Relaxed structures: ZrCoC

Films of ZrCoC with (10-10) faces were cut to different thicknesses. Each has the bulk's composition, and bare surfaces. Indices refer to the conventional cell of the ordered crystal (P-62m). The in-plane lattice was held at the bulk's, and all atoms relaxed.

ZrCoC (P-62m), spin-polarized, relaxed in PBEsol:
{"group": "P-62m", "cell": {"a": 5.931, "c": 3.265}, "sites": [["C", "1a", 0, 0, 0], ["C", "2d", "1/3", "2/3", 0.5], ["Co", "3g", 0, 0.7642, 0.5], ["Zr", "3f", 0, 0.4101, 0]]}

ZrCoC (P-62m), spin-polarized, relaxed in r2SCAN+rVV10:
{"group": "P-62m", "cell": {"a": 6.023, "c": 3.251}, "sites": [["C", "1a", 0, 0, 0], ["C", "2d", "1/3", "2/3", 0.5], ["Co", "3g", 0, 0.7605, 0.5], ["Zr", "3f", 0, 0.407, 0]]}

The (10-10) surface of ZrCoC (P-62m), 5.1 Å film, spin-polarized, relaxed in r2SCAN:
9
Lattice="6.037 0 0 0 3.2578 0 0 0 17.2174" pbc="T T F"
Zr 4.428 0 6.516
C 5.84 1.629 7.125
Co 2.308 1.629 7.318
Zr 0.613 0 8.609
C 3.052 0 8.609
Co 4.388 1.629 8.609
Co 2.308 1.629 9.899
C 5.84 1.629 10.092
Zr 4.428 0 10.702

The (10-10) surface of ZrCoC (P-62m), 5.1 Å film, spin-polarized, relaxed in PBEsol:
9
Lattice="5.931 0 0 0 3.2647 0 0 0 17.2174" pbc="T T F"
Zr 4.323 0 6.512
C 5.725 1.632 7.127
Co 2.286 1.632 7.388
Zr 0.598 0 8.609
C 3.044 0 8.609
Co 4.313 1.632 8.609
Co 2.286 1.632 9.83
C 5.725 1.632 10.09
Zr 4.323 0 10.706

The (10-10) surface of ZrCoC (P-62m), 5.1 Å film, spin-polarized, relaxed in r2SCAN+rVV10:
9
Lattice="6.0228 0 0 0 3.2509 0 0 0 17.2174" pbc="T T F"
Zr 4.417 0 6.514
C 5.83 1.625 7.125
Co 2.299 1.625 7.318
Zr 0.612 0 8.609
C 3.045 0 8.609
Co 4.377 1.625 8.609
Co 2.299 1.625 9.899
C 5.83 1.625 10.092
Zr 4.417 0 10.704

The (10-10) surface of ZrCoC (P-62m), 10.3 Å film, spin-polarized, relaxed in r2SCAN:
18
Lattice="6.037 0 0 0 3.2578 0 0 0 22.3628" pbc="T T F"
Zr 4.458 0 6.441
C 5.855 1.629 7.073
Co 2.327 1.629 7.288
C 3.027 0 8.404
Zr 0.594 0 8.536
Co 4.436 1.629 8.599
Co 2.283 1.629 9.845
C 6.007 1.629 10.307
Zr 4.216 0 10.68
Zr 1.198 0 11.683
C 2.989 1.629 12.056
Co 5.302 1.629 12.518
Zr 3.612 0 13.827
Co 1.417 1.629 13.763
C 0.008 0 13.959
Co 5.345 1.629 15.075
C 2.837 1.629 15.29
Zr 1.44 0 15.922

The (10-10) surface of ZrCoC (P-62m), 10.3 Å film, spin-polarized, relaxed in PBEsol:
18
Lattice="5.931 0 0 0 3.2647 0 0 0 22.3628" pbc="T T F"
Zr 4.428 0 6.463
C 5.752 1.632 7.147
Co 2.291 1.632 7.43
C 3.015 0 8.36
Zr 0.57 0 8.623
Co 4.32 1.632 8.624
Co 2.232 1.632 9.891
C 5.89 1.632 10.327
Zr 4.121 0 10.69
Zr 1.155 0 11.673
C 2.925 1.632 12.035
Co 5.197 1.632 12.471
Zr 3.536 0 13.739
Co 1.354 1.632 13.739
C 0.05 0 14.002
Co 5.257 1.632 14.933
C 2.787 1.632 15.216
Zr 1.463 0 15.9

The (10-10) surface of ZrCoC (P-62m), 10.3 Å film, spin-polarized, relaxed in r2SCAN+rVV10:
18
Lattice="6.0228 0 0 0 3.2509 0 0 0 22.3628" pbc="T T F"
Zr 4.446 0 6.444
C 5.845 1.625 7.077
Co 2.316 1.625 7.294
C 3.023 0 8.412
Zr 0.592 0 8.543
Co 4.425 1.625 8.602
Co 2.278 1.625 9.847
C 5.994 1.625 10.308
Zr 4.208 0 10.681
Zr 1.196 0 11.682
C 2.983 1.625 12.055
Co 5.289 1.625 12.516
Zr 3.603 0 13.819
Co 1.413 1.625 13.761
C 0.011 0 13.951
Co 5.328 1.625 15.069
C 2.833 1.625 15.286
Zr 1.435 0 15.919

The (10-10) surface of ZrCoC (P-62m), 15.4 Å film, spin-polarized, relaxed in r2SCAN:
27
Lattice="6.037 0 0 0 3.2578 0 0 0 27.5082" pbc="T T F"
Zr 4.467 0 6.396
C 5.866 1.629 7.028
Co 2.342 1.629 7.245
C 3.04 0 8.362
Zr 0.605 0 8.483
Co 4.449 1.629 8.56
Co 2.296 1.629 9.8
C 6.014 1.629 10.274
Zr 4.229 0 10.633
Zr 1.205 0 11.623
C 2.998 1.629 12.021
Co 5.288 1.629 12.5
Zr 3.56 0 13.754
C 6.011 0 13.754
Co 1.422 1.629 13.754
Co 5.288 1.629 15.009
C 2.998 1.629 15.487
Zr 1.205 0 15.885
Zr 4.229 0 16.875
C 6.014 1.629 17.234
Co 2.296 1.629 17.708
Co 4.449 1.629 18.948
Zr 0.605 0 19.025
C 3.04 0 19.146
Co 2.342 1.629 20.263
C 5.866 1.629 20.48
Zr 4.467 0 21.112

The (10-10) surface of ZrCoC (P-62m), 15.4 Å film, spin-polarized, relaxed in PBEsol:
27
Lattice="5.931 0 0 0 3.2647 0 0 0 27.5082" pbc="T T F"
Zr 4.442 0 6.473
C 5.767 1.632 7.155
Co 2.314 1.632 7.442
C 3.038 0 8.377
Zr 0.587 0 8.624
Co 4.344 1.632 8.638
Co 2.255 1.632 9.9
C 5.896 1.632 10.346
Zr 4.139 0 10.701
Zr 1.186 0 11.653
C 2.95 1.632 12.053
Co 5.2 1.632 12.541
Zr 3.456 0 13.754
C 5.848 0 13.754
Co 1.357 1.632 13.754
Co 5.2 1.632 14.967
C 2.95 1.632 15.455
Zr 1.186 0 15.855
Zr 4.139 0 16.807
C 5.896 1.632 17.162
Co 2.255 1.632 17.609
Zr 0.587 0 18.884
Co 4.344 1.632 18.87
C 3.038 0 19.131
Co 2.314 1.632 20.066
C 5.767 1.632 20.353
Zr 4.442 0 21.036

The (10-10) surface of ZrCoC (P-62m), 15.4 Å film, spin-polarized, relaxed in r2SCAN+rVV10:
27
Lattice="6.0228 0 0 0 3.2509 0 0 0 27.5082" pbc="T T F"
Zr 4.454 0 6.404
C 5.855 1.625 7.038
Co 2.332 1.625 7.257
C 3.037 0 8.374
Zr 0.602 0 8.495
Co 4.438 1.625 8.568
Co 2.289 1.625 9.808
C 6.001 1.625 10.279
Zr 4.219 0 10.64
Zr 1.203 0 11.627
C 2.992 1.625 12.024
Co 5.275 1.625 12.502
Zr 3.551 0 13.754
C 5.999 0 13.754
Co 1.419 1.625 13.754
Co 5.275 1.625 15.006
C 2.992 1.625 15.484
Zr 1.203 0 15.882
Zr 4.219 0 16.869
C 6.001 1.625 17.229
Co 2.289 1.625 17.7
Co 4.438 1.625 18.94
Zr 0.602 0 19.013
C 3.037 0 19.134
Co 2.332 1.625 20.251
C 5.855 1.625 20.47
Zr 4.454 0 21.104

The (10-10) surface of ZrCoC (P-62m), 20.6 Å film, spin-polarized, relaxed in r2SCAN:
36
Lattice="6.037 0 0 0 3.2578 0 0 0 32.6535" pbc="T T F"
Zr 4.472 0 6.352
C 5.87 1.629 6.985
Co 2.349 1.629 7.203
C 3.048 0 8.318
Zr 0.611 0 8.439
Co 4.456 1.629 8.518
Co 2.302 1.629 9.758
C 6.02 1.629 10.23
Zr 4.235 0 10.591
Zr 1.211 0 11.578
C 3.005 1.629 11.981
Co 5.295 1.629 12.459
Zr 3.564 0 13.707
C 6.018 0 13.71
Co 1.428 1.629 13.712
Co 5.295 1.629 14.966
C 3 1.629 15.457
Zr 1.209 0 15.838
Zr 4.228 0 16.816
C 6.018 1.629 17.197
Co 2.277 1.629 17.687
Zr 0.545 0 18.946
C 2.999 0 18.944
Co 4.447 1.629 18.942
Co 2.277 1.629 20.194
C 6.023 1.629 20.673
Zr 4.23 0 21.075
Zr 1.217 0 22.063
C 3.001 1.629 22.424
Co 5.32 1.629 22.896
Co 1.437 1.629 24.136
Zr 3.629 0 24.214
C 0.03 0 24.336
Co 5.368 1.629 25.451
C 2.852 1.629 25.669
Zr 1.454 0 26.301

The (10-10) surface of ZrCoC (P-62m), 20.6 Å film, spin-polarized, relaxed in PBEsol:
36
Lattice="5.931 0 0 0 3.2647 0 0 0 32.6535" pbc="T T F"
Zr 4.446 0 6.472
C 5.771 1.632 7.155
Co 2.318 1.632 7.44
C 3.042 0 8.377
Zr 0.592 0 8.625
Co 4.348 1.632 8.639
Co 2.259 1.632 9.897
C 5.902 1.632 10.344
Zr 4.145 0 10.703
Zr 1.191 0 11.656
C 2.951 1.632 12.058
Co 5.205 1.632 12.535
Zr 3.475 0 13.756
C 5.894 0 13.785
Co 1.372 1.632 13.753
Co 5.212 1.632 14.962
C 2.953 1.632 15.474
Zr 1.199 0 15.866
Zr 4.164 0 16.788
C 5.918 1.632 17.18
Co 2.246 1.632 17.692
Zr 0.509 0 18.897
C 2.928 0 18.869
Co 4.338 1.632 18.901
Co 2.239 1.632 20.119
C 5.917 1.632 20.596
Zr 4.157 0 20.998
Zr 1.179 0 21.951
C 2.936 1.632 22.309
Co 5.225 1.632 22.756
Zr 3.557 0 24.029
Co 1.383 1.632 24.015
C 0.077 0 24.276
Co 5.284 1.632 25.213
C 2.806 1.632 25.499
Zr 1.481 0 26.181

The (10-10) surface of ZrCoC (P-62m), 20.6 Å film, spin-polarized, relaxed in r2SCAN+rVV10:
36
Lattice="6.0228 0 0 0 3.2509 0 0 0 32.6535" pbc="T T F"
Zr 4.461 0 6.368
C 5.861 1.625 7.002
Co 2.338 1.625 7.222
C 3.043 0 8.338
Zr 0.608 0 8.46
Co 4.444 1.625 8.533
Co 2.296 1.625 9.773
C 6.007 1.625 10.244
Zr 4.225 0 10.604
Zr 1.209 0 11.589
C 2.999 1.625 11.989
Co 5.283 1.625 12.467
Zr 3.555 0 13.713
C 6.005 0 13.716
Co 1.425 1.625 13.719
Co 5.281 1.625 14.969
C 2.993 1.625 15.457
Zr 1.206 0 15.84
Zr 4.217 0 16.813
C 6.004 1.625 17.197
Co 2.27 1.625 17.685
Zr 0.544 0 18.94
C 2.993 0 18.938
Co 4.436 1.625 18.935
Co 2.271 1.625 20.187
C 6.011 1.625 20.664
Zr 4.221 0 21.064
Zr 1.214 0 22.05
C 2.996 1.625 22.41
Co 5.308 1.625 22.881
Co 1.432 1.625 24.121
Zr 3.62 0 24.194
C 0.032 0 24.315
Co 5.35 1.625 25.432
C 2.85 1.625 25.651
Zr 1.45 0 26.286
